Relaxed structures: Fm-3m NaF(100) on Pm-3m Ca3PN(110)

6 cells of NaF(100) on 2 of Ca3PN(110), with [011] along [1-10]; the film is strained by +3.3% and −2.6% in the plane and +0.1% along its normal. The learned potential PET-MAD placed the film on the substrate, for up to three pairs of terminations. DFT then relaxed up to 6 Å on each side of the interface, with the rest of the substrate held and the rest of the film rigid, and the same atoms of each slab alone.

The interface (42 Ca, 48 F, 14 N, 48 Na and 14 P atoms), relaxed in r2SCAN+rVV10:
166
Lattice="0 6.6432 0 -9.3948 0 0 0 0 53.76" pbc="T T F"
Ca -7.052 5.434 6.665
Ca -2.354 5.434 6.665
Ca -4.7 3.083 7.7
Ca -0.003 3.083 7.7
N -7.05 3.471 7.726
N -2.353 3.471 7.726
P -4.705 6.525 8.012
P -0.007 6.525 8.012
Ca -7.047 1.42 9.189
Ca -2.349 1.42 9.189
Ca -7.047 4.696 9.693
Ca -2.349 4.696 9.693
Ca -4.698 0.044 11.092
Ca 0 0.044 11.092
N -7.048 6.624 11.082
N -2.351 6.624 11.082
P -4.704 3.273 11.155
P -0.007 3.273 11.155
Ca -7.046 1.661 12.736
Ca -2.349 1.661 12.736
Ca -7.046 4.982 12.736
Ca -2.349 4.982 12.736
P -4.697 0 14.397
P 0 0 14.397
N -7.046 3.322 14.397
Ca -4.697 3.322 14.397
N -2.349 3.322 14.397
Ca 0 3.322 14.397
Ca -7.046 1.661 16.058
Ca -2.349 1.661 16.058
Ca -7.046 4.982 16.058
Ca -2.349 4.982 16.058
N -7.046 0 17.719
Ca -4.697 0 17.719
N -2.349 0 17.719
Ca 0 0 17.719
P -4.697 3.322 17.719
P 0 3.322 17.719
Ca -7.046 1.661 19.379
Ca -2.349 1.661 19.379
Ca -7.046 4.982 19.379
Ca -2.349 4.982 19.379
P -4.697 0 21.04
P 0 0 21.04
N -7.046 3.322 21.04
Ca -4.697 3.322 21.04
N -2.349 3.322 21.04
Ca 0 3.322 21.04
Ca -7.046 1.661 22.701
Ca -2.349 1.661 22.701
Ca -7.046 4.982 22.701
Ca -2.349 4.982 22.701
P -4.681 3.256 24.173
Ca -4.694 0.214 24.29
P -9.386 3.28 24.395
N -7.022 6.602 24.4
N -2.364 6.608 24.404
Ca -9.391 6.509 24.492
Ca -6.702 4.674 25.753
Ca -2.678 4.715 25.805
Ca -7.08 1.442 26.255
Ca -2.304 1.443 26.253
P -4.687 6.619 27.413
Ca -0.005 3.337 27.476
P -0.01 6.613 27.561
N -6.97 3.47 27.755
N -2.406 3.49 27.798
Ca -4.667 2.808 28.13
Ca -7.022 5.498 28.672
Ca -2.382 5.485 28.807
Na -9.048 0.537 30.671
F -4.33 2.169 30.937
F -7.364 5.437 30.941
F -1.287 5.418 30.939
Na -5.786 0.503 31.028
Na -8.977 3.684 31.042
F -4.177 5.38 30.981
Na -2.679 3.616 31.061
Na -5.909 3.697 31.113
Na -2.748 0.585 31.159
F -7.414 2.049 31.189
F -1.137 2.087 31.218
F -5.806 0.424 33.318
F -2.713 3.738 33.348
F -8.967 3.79 33.332
F -5.851 3.768 33.349
Na -7.419 5.45 33.319
Na -4.261 5.399 33.327
Na -1.152 5.428 33.301
F -8.987 0.399 33.364
F -2.74 0.451 33.368
Na -7.441 2.059 33.369
Na -4.295 2.116 33.373
Na -1.104 2.082 33.403
Na -8.974 0.418 35.64
Na -5.834 0.426 35.631
Na -2.709 0.429 35.644
F -7.406 2.088 35.637
F -4.278 2.096 35.64
Na -8.967 3.766 35.63
Na -5.845 3.759 35.638
Na -2.705 3.755 35.639
F -7.399 5.418 35.631
F -4.272 5.41 35.63
F -1.149 5.412 35.628
F -1.136 2.094 35.654
F -8.97 0.431 37.923
F -5.838 0.431 37.923
F -2.707 0.431 37.923
Na -7.404 2.091 37.923
Na -4.272 2.091 37.923
Na -1.141 2.091 37.923
F -8.97 3.752 37.923
F -5.838 3.752 37.923
F -2.707 3.752 37.923
Na -7.404 5.413 37.923
Na -4.272 5.413 37.923
Na -1.141 5.413 37.923
Na -8.97 0.431 40.197
Na -5.838 0.431 40.197
Na -2.707 0.431 40.197
F -7.404 2.091 40.197
F -4.272 2.091 40.197
F -1.141 2.091 40.197
Na -8.97 3.752 40.197
Na -5.838 3.752 40.197
Na -2.707 3.752 40.197
F -7.404 5.413 40.197
F -4.272 5.413 40.197
F -1.141 5.413 40.197
F -8.97 0.431 42.472
F -5.838 0.431 42.472
F -2.707 0.431 42.472
Na -7.404 2.091 42.472
Na -4.272 2.091 42.472
Na -1.141 2.091 42.472
F -8.97 3.752 42.472
F -5.838 3.752 42.472
F -2.707 3.752 42.472
Na -7.404 5.413 42.472
Na -4.272 5.413 42.472
Na -1.141 5.413 42.472
Na -8.963 0.433 44.762
Na -5.832 0.433 44.762
Na -2.7 0.433 44.762
F -7.396 2.094 44.757
F -4.265 2.094 44.757
F -1.133 2.094 44.757
Na -8.963 3.755 44.762
Na -5.832 3.755 44.762
Na -2.7 3.755 44.762
F -7.396 5.416 44.757
F -4.265 5.416 44.757
F -1.133 5.416 44.757
Na -7.404 2.088 47.033
Na -4.272 2.088 47.033
Na -1.14 2.088 47.033
Na -7.404 5.41 47.033
Na -4.272 5.41 47.033
Na -1.14 5.41 47.033
F -8.968 0.428 47.068
F -5.837 0.428 47.068
F -2.705 0.428 47.068
F -8.968 3.75 47.068
F -5.837 3.75 47.068
F -2.705 3.75 47.068

The strained slab of Fm-3m NaF(100) alone (48 F and 48 Na atoms), relaxed in r2SCAN+rVV10:
96
Lattice="0 6.6432 0 -9.3948 0 0 0 0 30.24" pbc="T T F"
Na -8.952 0.419 7.139
Na -5.821 0.419 7.139
Na -2.69 0.419 7.14
F -7.387 2.081 7.122
F -4.255 2.081 7.122
F -1.123 2.081 7.123
Na -8.953 3.743 7.139
Na -5.821 3.742 7.139
Na -2.69 3.741 7.137
F -7.386 5.403 7.121
F -4.255 5.402 7.122
F -1.123 5.402 7.122
F -8.953 0.421 9.418
F -5.821 0.421 9.418
F -2.689 0.422 9.419
Na -7.388 2.082 9.413
Na -4.257 2.083 9.417
Na -1.124 2.082 9.415
F -8.952 3.744 9.418
F -5.821 3.744 9.419
F -2.689 3.743 9.419
Na -7.387 5.404 9.415
Na -4.255 5.403 9.414
Na -1.125 5.404 9.414
Na -8.952 0.422 11.704
Na -5.821 0.422 11.704
Na -2.689 0.422 11.705
F -7.386 2.084 11.704
F -4.255 2.084 11.704
F -1.123 2.084 11.704
Na -8.952 3.744 11.705
Na -5.822 3.744 11.705
Na -2.689 3.744 11.704
F -7.386 5.405 11.704
F -4.255 5.405 11.704
F -1.123 5.405 11.704
F -8.951 0.424 13.99
F -5.82 0.424 13.99
F -2.688 0.424 13.99
Na -7.386 2.085 13.99
Na -4.254 2.085 13.99
Na -1.122 2.085 13.99
F -8.951 3.746 13.99
F -5.82 3.746 13.99
F -2.688 3.746 13.99
Na -7.386 5.407 13.99
Na -4.254 5.407 13.99
Na -1.122 5.407 13.99
Na -8.951 0.424 16.265
Na -5.82 0.424 16.265
Na -2.688 0.424 16.265
F -7.386 2.085 16.265
F -4.254 2.085 16.265
F -1.122 2.085 16.265
Na -8.951 3.746 16.265
Na -5.82 3.746 16.265
Na -2.688 3.746 16.265
F -7.386 5.407 16.265
F -4.254 5.407 16.265
F -1.122 5.407 16.265
F -8.951 0.424 18.539
F -5.82 0.424 18.539
F -2.688 0.424 18.539
Na -7.386 2.085 18.539
Na -4.254 2.085 18.539
Na -1.122 2.085 18.539
F -8.951 3.746 18.539
F -5.82 3.746 18.539
F -2.688 3.746 18.539
Na -7.386 5.407 18.539
Na -4.254 5.407 18.539
Na -1.122 5.407 18.539
Na -8.945 0.427 20.829
Na -5.814 0.427 20.829
Na -2.682 0.427 20.829
F -7.378 2.088 20.824
F -4.246 2.088 20.824
F -1.115 2.088 20.824
Na -8.945 3.748 20.829
Na -5.814 3.748 20.829
Na -2.682 3.748 20.829
F -7.378 5.409 20.824
F -4.246 5.409 20.824
F -1.115 5.409 20.824
F -8.95 0.422 23.135
F -5.818 0.422 23.135
F -2.687 0.422 23.135
Na -7.385 2.082 23.1
Na -4.253 2.082 23.1
Na -1.122 2.082 23.1
F -8.95 3.744 23.135
F -5.818 3.744 23.135
F -2.687 3.744 23.135
Na -7.385 5.404 23.1
Na -4.253 5.404 23.1
Na -1.122 5.404 23.1
